Relaxed structures from a DFT study of interstitial H near the interface of SiO2 on the polar faces of 4H-SiC

They can include metastable forms and reference structures, such as a clean host or a free molecule. Learned potentials proposed many of the starting structures, and made any amorphous part.

A periodic cell (C91H9O63Si120, net moment 1 μB), relaxed in r2SCAN:
283
Lattice="11.0972 0 0 -0.4268 11.089 0 -0.8096 0.6209 25.9901" pbc="T T T"
C 4.06 4.632 0.504
C 4.931 1.631 0.643
C 3.169 7.621 0.623
C 7.959 1.038 0.732
C 0.971 5.298 0.724
C 6.156 6.859 0.696
C 8.274 9.024 0.696
C 10.849 0.108 0.758
C 1.884 2.379 0.755
C 10.012 3.048 0.78
C 7.032 3.887 0.774
C 9.182 6.063 0.81
C 0.181 8.285 0.798
C 5.302 9.812 0.778
C 2.316 10.556 0.753
Si 3.624 2.895 1.23
Si 2.752 5.85 1.168
Si 6.594 2.172 1.344
Si 5.737 5.127 1.292
Si 7.852 7.317 1.347
Si 4.876 8.081 1.329
Si 1.894 8.814 1.338
Si 7.032 10.317 1.266
Si 1.458 0.658 1.373
Si 0.604 3.576 1.379
Si 8.736 4.314 1.386
Si -0.227 6.581 1.432
Si 9.981 9.496 1.372
Si 4.032 11.039 1.356
Si 9.632 1.362 1.49
C 2.749 5.839 3.125
C 6.593 2.148 3.232
C 3.618 2.896 3.159
C 5.728 5.108 3.193
C 7.875 7.314 3.231
C 4.878 8.067 3.214
C 1.904 8.8 3.227
C 7.033 10.307 3.188
C 4.034 11.032 3.236
C 1.467 0.665 3.254
C 9.6 1.385 3.325
C 0.617 3.606 3.259
C 8.734 4.353 3.26
C -0.223 6.567 3.286
C 9.998 9.517 3.255
Si 5.308 3.384 3.841
Si 2.338 4.122 3.82
Si 4.448 6.336 3.823
Si 6.592 8.565 3.834
Si 6.17 0.426 3.857
Si 3.184 1.175 3.85
Si 0.209 1.893 3.916
Si 8.297 2.63 3.888
Si 10.443 4.84 3.891
Si 7.437 5.59 3.854
Si 1.494 7.067 3.851
Si 9.58 7.799 3.886
Si 3.606 9.302 3.859
Si 0.618 10.023 3.873
Si 8.725 10.749 3.894
C 5.311 3.378 5.744
C 2.338 4.122 5.735
C 7.441 5.59 5.749
C 4.454 6.337 5.731
C 6.592 8.558 5.736
C 6.17 0.416 5.751
C 3.185 1.171 5.753
C 0.2 1.895 5.792
C 8.295 2.63 5.77
C 10.439 4.845 5.772
C 1.489 7.067 5.75
C 9.584 7.802 5.769
C 3.608 9.298 5.753
C 0.623 10.027 5.767
C 8.724 10.755 5.775
Si 1.483 0.667 6.396
Si 9.579 1.397 6.389
Si 6.584 2.139 6.382
Si 3.609 2.891 6.385
Si 0.634 3.624 6.388
Si 8.725 4.357 6.381
Si 5.731 5.105 6.369
Si 2.761 5.839 6.385
Si -0.222 6.572 6.38
Si 7.867 7.319 6.371
Si 4.885 8.062 6.369
Si 1.908 8.794 6.384
Si 10.011 9.528 6.39
Si 7.014 10.274 6.389
Si 4.036 11.022 6.383
C 1.483 0.673 8.284
C 9.578 1.398 8.264
C 6.579 2.132 8.269
C 3.608 2.888 8.285
C 0.635 3.626 8.271
C 8.728 4.353 8.26
C 5.732 5.106 8.258
C 2.76 5.838 8.285
C -0.222 6.574 8.263
C 7.868 7.322 8.253
C 4.886 8.06 8.265
C 1.907 8.794 8.273
C 10.012 9.533 8.268
C 7.013 10.276 8.277
C 4.033 11.017 8.277
Si 7.871 0.913 8.908
Si 4.873 1.649 8.93
Si 1.905 2.404 8.93
Si 10.027 3.117 8.882
Si 7.004 3.861 8.871
Si 4.038 4.608 8.928
Si 1.053 5.343 8.92
Si 9.156 6.09 8.867
Si 6.163 6.829 8.897
Si 3.188 7.564 8.917
Si 0.197 8.3 8.893
Si 8.299 9.045 8.893
Si 5.307 9.781 8.916
Si 2.33 10.521 8.909
Si -0.658 11.264 8.89
C 6.998 3.848 10.738
C 9.152 6.081 10.738
C 7.874 0.914 10.809
C 4.859 1.643 10.847
C 1.9 2.419 10.842
C 10.034 3.106 10.761
C 4.048 4.612 10.842
C 1.055 5.342 10.829
C 6.167 6.832 10.793
C 3.192 7.567 10.825
C 0.194 8.296 10.776
C 8.301 9.049 10.781
C 5.305 9.781 10.821
C 2.323 10.522 10.797
C -0.654 11.269 10.767
Si 8.721 4.327 11.278
Si 1.472 0.678 11.406
Si 9.596 1.398 11.421
Si 6.581 2.141 11.426
Si 5.782 5.101 11.424
Si -0.25 6.569 11.396
Si 7.883 7.313 11.388
Si 1.894 8.799 11.416
Si 10.02 9.547 11.375
Si 7.017 10.275 11.428
Si 3.6 2.903 11.507
Si 0.596 3.632 11.488
Si 2.767 5.844 11.466
Si 4.899 8.06 11.469
Si 4.013 10.993 11.474
C 8.712 4.275 13.067
C 10.03 9.568 13.238
C 1.477 0.69 13.263
C 9.613 1.381 13.344
C 6.56 2.122 13.323
C 5.838 5.106 13.313
C -0.272 6.569 13.272
C 7.911 7.318 13.26
C 1.877 8.801 13.292
C 7.014 10.279 13.317
C 2.783 5.863 13.373
C 4.918 8.058 13.416
C 4.001 10.969 13.399
C 3.593 2.928 13.473
C 0.552 3.651 13.459
Si 8.301 2.63 13.837
Si 9.612 7.851 13.829
Si 10.22 4.901 13.946
Si 7.662 5.554 13.895
Si 4.551 6.304 13.944
Si 1.422 7.084 13.898
Si 0.62 10.055 13.881
Si 8.736 10.756 13.898
Si 6.141 0.404 13.952
Si 3.161 1.153 13.966
Si 0.213 1.877 13.989
Si 5.367 3.416 13.967
Si 6.665 8.54 13.959
Si 3.549 9.214 14.036
Si 2.252 4.198 14.063
H 1.251 7.144 15.346
C 8.924 5.252 15.391
O 9.583 8.045 15.455
O 0.67 10.214 15.53
O 8.726 10.565 15.542
O 6.049 0.449 15.571
O 2.944 1.04 15.597
O 5.559 3.627 15.601
O 4.78 6.163 15.575
O 7.008 8.577 15.592
O 0.402 1.648 15.65
O 2.005 4.478 15.681
O 3.319 8.94 15.654
H 8.661 4.285 15.835
Si 8.498 9.056 16.122
Si 1.519 0.549 16.222
H 9.099 5.958 16.192
Si 5.198 4.91 16.53
Si 6.21 0.758 17.135
H 10.364 1.721 17.076
Si 2.413 5.128 17.115
O 2.447 6.744 17.109
Si 3.075 8.245 17.116
O 7.426 1.798 17.326
O 3.893 4.551 17.416
O 4.869 1.459 17.739
O 6.283 5.291 17.659
O 8.765 8.983 17.691
O 4.539 8.183 17.786
O 6.072 10.412 17.849
O 1.217 11.508 17.823
O 9.996 1.521 17.949
O 2.084 9.107 18.066
O 1.513 4.58 18.344
Si 8.595 2.165 18.38
O 8.73 3.788 18.492
Si 5.58 9.073 18.627
O 8.962 6.502 18.688
Si 8.398 8.008 18.926
Si 1.48 10.333 18.938
O 6.786 8.075 19.025
Si 4.564 2.218 19.144
O 3.002 2.602 19.298
Si 5.895 5.042 19.254
O 5.503 3.484 19.409
Si 8.715 5.087 19.462
Si 1.89 3.702 19.668
H 4.843 5.933 19.733
O 0.069 10.03 19.654
O 8.153 1.477 19.78
O 4.864 9.556 19.979
O 7.245 5.239 20.127
O 0.535 2.993 20.207
O 2.516 10.677 20.158
O 4.988 1.163 20.285
O 9.045 8.61 20.264
O 9.816 4.877 20.62
Si 4.068 10.768 20.666
Si 10.09 9.709 20.815
O 2.437 4.657 20.89
Si 8.665 1.184 21.278
Si -0.516 3.612 21.291
O 9.253 11.005 21.307
O 9.517 2.494 21.731
O 1.053 6.712 21.753
O -0.239 9.036 22.074
O 7.349 0.941 22.213
Si 1.649 5.26 22.18
O 4.521 10.672 22.22
O 0.403 4.235 22.497
Si 0.19 7.647 22.755
Si 5.622 11.527 23.066
O 9.964 6.8 23.2
O 2.527 5.523 23.515
O 5.218 1.572 23.832
O 1.136 7.925 24.047
O 8.833 4.461 24.097
O 4.098 3.701 24.219
O 9.766 2.032 24.315
O 5.08 5.987 24.311
O 3.934 8.178 24.266
O 6.676 8.245 24.276
O 2.391 10.116 24.332
O 8.707 10.374 24.329
O 6.159 10.652 24.302
O -0.002 11.234 24.329
O 2.618 1.583 24.364
Si 9.591 5.879 24.469
Si 3.676 5.178 24.608
Si 4.071 2.205 24.748
Si 5.32 7.511 24.818
Si 2.44 8.56 24.764
Si 7.314 9.67 24.833
Si 1.498 11.317 24.901
Si 9.632 11.624 24.883
Si 8.798 3.122 25.042
O 7.445 2.139 25.322
O -0.093 5.666 25.283
O 8.549 6.764 25.351
H 0.993 3.013 25.649
H 6.254 4.496 25.669
H -0.648 8.858 25.693
H 4.461 10.443 25.675

A periodic cell (C91H9O63Si120, net moment 1 μB), relaxed in r2SCAN:
283
Lattice="11.0972 0 0 -0.4268 11.089 0 -0.8096 0.6209 25.9901" pbc="T T T"
C 4.049 4.624 0.505
C 4.92 1.623 0.648
C 3.159 7.613 0.626
C 7.949 1.029 0.737
C 0.961 5.289 0.728
C 6.147 6.851 0.7
C 8.264 9.015 0.702
C 10.839 0.1 0.762
C 1.874 2.371 0.759
C 10.002 3.04 0.785
C 7.022 3.878 0.777
C 9.172 6.055 0.814
C 0.171 8.277 0.802
C 5.292 9.804 0.783
C 2.306 10.548 0.757
Si 3.614 2.887 1.234
Si 2.743 5.841 1.171
Si 6.585 2.164 1.348
Si 5.727 5.118 1.294
Si 4.866 8.073 1.333
Si 1.884 8.806 1.341
Si 7.022 10.309 1.271
Si 1.447 0.65 1.377
Si 0.594 3.567 1.384
Si 8.726 4.306 1.391
Si -0.237 6.573 1.435
Si 7.842 7.309 1.352
Si 9.971 9.488 1.377
Si 4.022 11.031 1.361
Si 9.621 1.353 1.495
C 2.739 5.831 3.128
C 6.584 2.141 3.236
C 3.608 2.888 3.163
C 5.718 5.1 3.196
C 7.865 7.307 3.235
C 4.867 8.06 3.218
C 1.894 8.793 3.23
C 7.024 10.301 3.194
C 4.024 11.025 3.24
C 1.457 0.658 3.258
C 9.591 1.378 3.331
C 0.607 3.598 3.263
C 8.725 4.345 3.265
C -0.233 6.559 3.289
C 9.988 9.51 3.259
Si 5.299 3.376 3.843
Si 2.328 4.113 3.824
Si 4.438 6.328 3.825
Si 6.582 8.559 3.838
Si 6.16 0.419 3.861
Si 3.174 1.167 3.854
Si 0.199 1.885 3.922
Si 8.288 2.622 3.894
Si 10.433 4.832 3.896
Si 7.428 5.582 3.858
Si 1.484 7.06 3.852
Si 9.571 7.792 3.889
Si 3.595 9.296 3.863
Si 0.608 10.015 3.877
Si 8.716 10.742 3.901
C 5.303 3.37 5.745
C 2.328 4.112 5.739
C 4.444 6.33 5.731
C 1.479 7.062 5.75
C 6.582 8.554 5.739
C 6.16 0.41 5.756
C 3.174 1.161 5.756
C 0.19 1.887 5.798
C 8.287 2.623 5.777
C 10.43 4.838 5.777
C 7.432 5.584 5.752
C 9.574 7.796 5.772
C 3.596 9.294 5.758
C 0.612 10.019 5.771
C 8.716 10.749 5.784
Si 1.472 0.657 6.401
Si 9.57 1.391 6.4
Si 6.576 2.132 6.387
Si 3.602 2.88 6.385
Si 0.624 3.616 6.395
Si 8.716 4.351 6.386
Si 5.721 5.097 6.369
Si 2.749 5.833 6.382
Si -0.231 6.567 6.381
Si 7.858 7.315 6.371
Si 4.874 8.057 6.369
Si 1.896 8.787 6.389
Si 10.003 9.522 6.398
Si 7.005 10.27 6.395
Si 4.027 11.017 6.39
C 1.472 0.658 8.289
C 9.57 1.393 8.279
C 6.575 2.127 8.275
C 3.604 2.873 8.282
C 0.624 3.616 8.281
C 8.719 4.351 8.266
C 5.72 5.098 8.257
C 2.744 5.833 8.277
C -0.231 6.569 8.262
C 7.857 7.321 8.251
C 4.874 8.057 8.261
C 1.895 8.786 8.28
C 10.006 9.527 8.28
C 7.004 10.276 8.283
C 4.027 11.015 8.287
Si 7.865 0.912 8.924
Si 4.878 1.646 8.947
Si 1.902 2.387 8.924
Si 10.012 3.115 8.898
Si 6.996 3.854 8.874
Si 4.015 4.597 8.91
Si 1.04 5.338 8.919
Si 9.148 6.093 8.864
Si 6.15 6.827 8.886
Si 3.177 7.556 8.914
Si 0.186 8.287 8.91
Si 8.29 9.046 8.896
Si 5.3 9.777 8.919
Si 2.325 10.512 8.915
Si -0.668 11.257 8.909
C 6.987 3.851 10.742
C 9.142 6.1 10.729
C 7.873 0.918 10.83
C 1.905 2.389 10.824
C 10.012 3.115 10.787
C 4.008 4.596 10.805
C 1.037 5.332 10.826
C 6.147 6.831 10.774
C 3.181 7.557 10.819
C 0.183 8.276 10.805
C 8.291 9.057 10.78
C 5.303 9.778 10.823
C 2.325 10.509 10.803
C -0.666 11.261 10.795
C 4.883 1.645 10.883
Si 8.697 4.37 11.285
Si 1.473 0.657 11.409
Si 5.728 5.094 11.366
Si -0.268 6.54 11.433
Si 7.862 7.324 11.366
Si 1.889 8.786 11.424
Si 10.008 9.531 11.399
Si 7.012 10.279 11.438
Si 9.587 1.402 11.456
Si 6.613 2.156 11.484
Si 3.596 2.891 11.502
Si 0.612 3.603 11.459
Si 2.746 5.835 11.453
Si 4.886 8.057 11.46
Si 4.018 10.989 11.484
C 8.669 4.392 13.077
C 5.721 5.094 13.216
C 7.866 7.345 13.231
C 1.491 0.647 13.264
C 1.874 8.779 13.297
C 10.016 9.529 13.271
C 7.012 10.29 13.326
C 9.613 1.4 13.392
C 6.65 2.168 13.432
C 0.602 3.581 13.373
C 2.752 5.851 13.358
C -0.295 6.494 13.35
C 4.898 8.056 13.401
C 4.02 10.97 13.405
C 3.596 2.907 13.47
Si 7.441 5.604 13.768
Si 10.279 4.706 13.94
Si 4.501 6.305 13.914
Si 1.407 7.064 13.915
Si 9.573 7.79 13.854
Si 0.618 10.02 13.89
Si 8.733 10.75 13.924
Si 6.164 0.424 13.979
Si 3.171 1.132 13.966
Si 0.245 1.834 13.981
Si 8.447 2.784 13.982
Si 5.363 3.417 13.963
Si 2.255 4.175 14.037
Si 6.633 8.557 13.955
Si 3.546 9.21 14.04
C 9.408 3.771 15.414
H 1.27 7.151 15.363
O 4.747 6.165 15.543
O 9.491 7.917 15.484
O 0.684 10.176 15.538
O 6.045 0.398 15.595
O 2.968 1.004 15.598
O 0.435 1.606 15.645
O 5.562 3.651 15.588
O 6.955 8.576 15.589
O 8.732 10.506 15.562
O 1.978 4.465 15.654
O 3.326 8.929 15.66
H 8.69 4.439 15.9
Si 8.456 8.997 16.133
Si 1.545 0.511 16.222
H 10.003 3.299 16.186
Si 5.194 4.933 16.51
H 10.334 1.544 17.114
Si 2.401 5.11 17.092
O 2.44 6.728 17.105
Si 3.077 8.225 17.118
Si 6.209 0.718 17.155
O 7.435 1.756 17.32
O 3.886 4.545 17.385
O 4.87 1.427 17.748
O 6.267 5.305 17.654
O 8.728 8.943 17.7
O 4.538 8.155 17.795
O 1.226 11.482 17.825
O 6.074 10.381 17.88
O 9.985 1.449 18.01
O 2.089 9.085 18.075
O 1.506 4.557 18.322
Si 8.581 2.121 18.401
O 8.718 3.741 18.525
O 8.944 6.459 18.69
Si 5.571 9.042 18.65
Si 8.383 7.964 18.937
Si 1.477 10.308 18.945
Si 4.555 2.199 19.143
O 6.771 8.042 19.062
Si 5.877 5.029 19.246
O 2.994 2.588 19.288
O 5.494 3.468 19.385
Si 8.696 5.054 19.477
O 0.061 10.005 19.65
Si 1.88 3.689 19.654
H 4.818 5.909 19.732
O 8.111 1.447 19.797
O 4.842 9.534 19.992
O 7.222 5.215 20.13
O 0.523 2.983 20.193
O 2.502 10.66 20.171
O 4.971 1.15 20.294
O 9.051 8.565 20.266
O 9.794 4.852 20.64
Si 4.055 10.754 20.676
Si 10.082 9.679 20.812
O 2.425 4.645 20.877
Si 8.652 1.153 21.285
Si -0.522 3.587 21.291
O 9.232 10.968 21.299
O 9.521 2.456 21.726
O 1.041 6.691 21.753
O -0.242 9.02 22.076
O 7.344 0.921 22.233
Si 1.641 5.24 22.174
O 4.511 10.659 22.229
O 0.402 4.207 22.493
Si 0.184 7.63 22.757
Si 5.611 11.512 23.078
O 9.956 6.787 23.204
O 2.522 5.504 23.508
O 5.208 1.559 23.84
O 1.132 7.908 24.047
O 8.823 4.451 24.101
O 4.095 3.691 24.225
O 9.757 2.024 24.319
O 5.07 5.979 24.313
O 3.926 8.172 24.27
O 6.669 8.234 24.28
O 2.377 10.107 24.335
O 8.695 10.367 24.333
O 6.144 10.638 24.317
O -0.013 11.226 24.334
O 2.608 1.575 24.369
Si 9.581 5.868 24.473
Si 3.667 5.168 24.608
Si 4.061 2.195 24.755
Si 5.311 7.502 24.822
Si 2.431 8.551 24.767
Si 7.305 9.659 24.839
Si 1.487 11.309 24.904
Si 9.621 11.616 24.888
Si 8.788 3.113 25.047
O 7.436 2.13 25.327
O -0.102 5.655 25.287
O 8.539 6.754 25.355
H 0.983 3.005 25.654
H 6.245 4.487 25.673
H -0.659 8.85 25.697
H 4.451 10.436 25.681

A periodic cell (C91H9O63Si120, charge +1), relaxed in r2SCAN:
283
Lattice="11.0972 0 0 -0.4268 11.089 0 -0.8096 0.6209 25.9901" pbc="T T T"
C 4.059 4.634 0.504
C 4.929 1.633 0.644
C 3.169 7.623 0.624
C 7.958 1.04 0.733
C 0.97 5.3 0.724
C 6.156 6.861 0.697
C 8.274 9.026 0.698
C 10.848 0.11 0.758
C 1.884 2.381 0.755
C 10.011 3.05 0.78
C 7.031 3.888 0.775
C 9.182 6.065 0.811
C 0.181 8.287 0.8
C 5.301 9.814 0.78
C 2.315 10.558 0.753
Si 3.624 2.897 1.227
Si 2.752 5.852 1.164
Si 6.593 2.174 1.341
Si 5.736 5.129 1.289
Si 7.852 7.319 1.346
Si 4.875 8.083 1.327
Si 1.894 8.816 1.335
Si 7.031 10.319 1.263
Si 1.457 0.66 1.37
Si 0.603 3.578 1.376
Si 8.736 4.315 1.384
Si -0.227 6.583 1.43
Si 9.98 9.498 1.37
Si 4.031 11.041 1.354
Si 9.631 1.363 1.488
C 2.748 5.841 3.126
C 6.592 2.15 3.233
C 3.617 2.897 3.161
C 5.727 5.11 3.195
C 7.874 7.316 3.233
C 4.877 8.069 3.215
C 1.903 8.802 3.229
C 7.032 10.309 3.19
C 4.032 11.034 3.237
C 1.466 0.667 3.255
C 9.599 1.387 3.327
C 0.616 3.608 3.26
C 8.733 4.354 3.262
C -0.224 6.569 3.287
C 9.998 9.519 3.256
Si 3.182 1.177 3.847
Si 5.307 3.386 3.836
Si 2.337 4.124 3.816
Si 4.446 6.338 3.819
Si 1.494 7.069 3.847
Si 6.591 8.567 3.831
Si 6.169 0.428 3.853
Si 0.208 1.895 3.913
Si 8.296 2.631 3.884
Si 10.442 4.842 3.887
Si 7.436 5.592 3.85
Si 9.58 7.801 3.882
Si 3.605 9.304 3.856
Si 0.618 10.025 3.87
Si 8.724 10.75 3.89
C 5.309 3.38 5.745
C 2.337 4.124 5.736
C 4.452 6.339 5.731
C 6.591 8.56 5.738
C 6.168 0.418 5.753
C 3.183 1.173 5.755
C 0.199 1.897 5.793
C 8.294 2.632 5.772
C 10.438 4.847 5.774
C 7.44 5.593 5.75
C 1.488 7.07 5.752
C 9.583 7.804 5.771
C 3.606 9.301 5.755
C 0.621 10.029 5.77
C 8.723 10.757 5.778
Si 1.482 0.669 6.392
Si 9.578 1.398 6.381
Si 6.582 2.14 6.374
Si 3.607 2.893 6.38
Si 0.634 3.627 6.382
Si 8.724 4.36 6.373
Si 5.728 5.108 6.362
Si 2.76 5.841 6.38
Si -0.223 6.575 6.375
Si 7.866 7.321 6.366
Si 4.883 8.064 6.364
Si 1.906 8.796 6.381
Si 10.01 9.531 6.386
Si 7.013 10.275 6.383
Si 4.034 11.023 6.378
C 1.481 0.674 8.289
C 9.577 1.4 8.267
C 6.577 2.134 8.271
C 3.606 2.89 8.288
C 0.635 3.628 8.273
C 8.727 4.356 8.262
C 5.729 5.109 8.258
C 2.758 5.84 8.286
C -0.223 6.576 8.266
C 7.867 7.324 8.255
C 4.884 8.062 8.266
C 1.905 8.796 8.277
C 10.011 9.536 8.273
C 7.011 10.277 8.279
C 4.031 11.018 8.281
Si 7.869 0.912 8.893
Si 4.869 1.649 8.92
Si 1.904 2.406 8.927
Si 10.028 3.121 8.869
Si 7.001 3.866 8.857
Si 4.035 4.61 8.923
Si 1.053 5.346 8.916
Si 9.156 6.095 8.859
Si 6.161 6.832 8.891
Si 3.186 7.566 8.914
Si 0.197 8.302 8.892
Si 8.297 9.047 8.89
Si 5.304 9.782 8.912
Si 2.328 10.522 8.908
Si -0.659 11.264 8.885
C 6.995 3.852 10.735
C 9.152 6.086 10.742
C 7.872 0.915 10.809
C 1.9 2.42 10.847
C 10.035 3.11 10.76
C 4.045 4.613 10.843
C 1.054 5.344 10.831
C 6.164 6.835 10.792
C 3.189 7.569 10.827
C 0.191 8.298 10.781
C 8.299 9.05 10.785
C 5.303 9.783 10.823
C 2.32 10.524 10.802
C -0.653 11.267 10.78
C 4.852 1.643 10.855
Si 8.721 4.339 11.244
Si 1.477 0.68 11.411
Si 9.602 1.396 11.379
Si 6.567 2.142 11.382
Si 5.773 5.109 11.416
Si -0.247 6.572 11.397
Si 7.876 7.315 11.386
Si 1.892 8.8 11.419
Si 10.016 9.541 11.381
Si 7.013 10.269 11.428
Si 3.596 2.91 11.511
Si 0.603 3.636 11.484
Si 2.766 5.848 11.467
Si 4.895 8.061 11.469
Si 4.009 10.988 11.476
C 8.711 4.274 13.065
C 10.026 9.568 13.247
C 1.474 0.692 13.27
C 6.559 2.122 13.341
C 5.835 5.107 13.308
C -0.276 6.565 13.277
C 7.908 7.311 13.262
C 1.872 8.803 13.297
C 7.012 10.274 13.32
C 9.606 1.387 13.393
C 2.782 5.866 13.377
C 4.915 8.059 13.416
C 3.999 10.969 13.403
Si 8.286 2.61 13.542
C 3.595 2.929 13.483
C 0.554 3.653 13.459
Si 9.608 7.846 13.837
Si 10.239 4.898 13.945
Si 7.639 5.559 13.891
Si 4.546 6.31 13.948
Si 1.423 7.086 13.907
Si 0.619 10.055 13.892
Si 8.725 10.735 13.917
Si 6.136 0.38 13.965
Si 3.162 1.152 13.978
Si 0.236 1.887 14.008
Si 5.357 3.435 13.978
Si 6.658 8.533 13.967
Si 3.544 9.211 14.044
Si 2.255 4.206 14.074
C 8.909 5.192 15.37
H 1.245 7.145 15.354
O 9.568 8.016 15.463
O 0.663 10.218 15.537
O 6.053 0.458 15.574
O 2.947 1.035 15.605
O 5.591 3.638 15.601
O 4.793 6.163 15.573
O 7.003 8.569 15.595
O 8.724 10.547 15.553
O 0.412 1.655 15.66
O 1.99 4.484 15.683
O 3.315 8.939 15.657
H 8.633 4.201 15.765
Si 8.494 9.037 16.14
Si 1.524 0.544 16.239
H 9.071 5.856 16.212
Si 5.205 4.916 16.542
Si 6.234 0.76 17.145
H 10.423 1.765 17.145
Si 2.412 5.128 17.124
O 2.458 6.744 17.105
Si 3.08 8.247 17.128
O 7.474 1.788 17.288
O 3.892 4.539 17.4
O 4.904 1.473 17.746
O 6.285 5.299 17.669
O 8.769 8.974 17.701
O 4.549 8.191 17.782
O 6.093 10.41 17.845
O 1.221 11.507 17.835
O 10.018 1.522 17.988
O 2.085 9.108 18.069
O 1.516 4.579 18.348
Si 8.606 2.164 18.391
O 8.727 3.788 18.484
Si 5.589 9.076 18.632
O 8.965 6.495 18.681
Si 8.401 7.998 18.94
O 6.789 8.071 19.028
Si 1.48 10.328 18.954
Si 4.574 2.223 19.155
O 3.012 2.606 19.288
Si 5.903 5.048 19.271
O 5.512 3.49 19.413
Si 8.724 5.084 19.466
Si 1.897 3.7 19.677
H 4.847 5.938 19.743
O 0.065 10.024 19.656
O 8.133 1.474 19.776
O 4.867 9.566 19.974
O 7.256 5.242 20.135
O 0.545 2.984 20.209
O 2.517 10.674 20.168
O 4.986 1.165 20.293
O 9.051 8.596 20.275
O 9.831 4.869 20.613
Si 4.069 10.769 20.676
Si 10.089 9.705 20.823
O 2.442 4.658 20.892
Si 8.657 1.18 21.277
Si -0.508 3.604 21.293
O 9.243 11 21.297
O 9.515 2.489 21.718
O 1.051 6.711 21.753
O -0.237 9.038 22.081
O 7.346 0.94 22.213
Si 1.65 5.261 22.183
O 4.524 10.666 22.226
O 0.407 4.23 22.497
Si 0.191 7.647 22.759
Si 5.622 11.526 23.073
O 9.963 6.8 23.2
O 2.527 5.526 23.517
O 5.216 1.573 23.832
O 8.831 4.463 24.097
O 1.136 7.923 24.05
O 4.099 3.703 24.221
O 9.762 2.033 24.312
O 5.082 5.988 24.313
O 3.935 8.18 24.267
O 6.677 8.246 24.276
O 2.39 10.118 24.332
O 8.708 10.374 24.329
O 6.16 10.655 24.31
O -0.003 11.236 24.329
O 2.616 1.585 24.365
Si 9.589 5.88 24.469
Si 3.678 5.18 24.608
Si 4.069 2.207 24.747
Si 5.321 7.512 24.817
Si 2.441 8.562 24.763
Si 7.316 9.67 24.833
Si 1.497 11.318 24.899
Si 9.63 11.626 24.881
Si 8.796 3.123 25.04
O 7.443 2.141 25.324
O -0.095 5.665 25.284
O 8.549 6.767 25.353
H 0.993 3.014 25.65
H 6.253 4.498 25.67
H -0.649 8.86 25.694
H 4.46 10.445 25.677
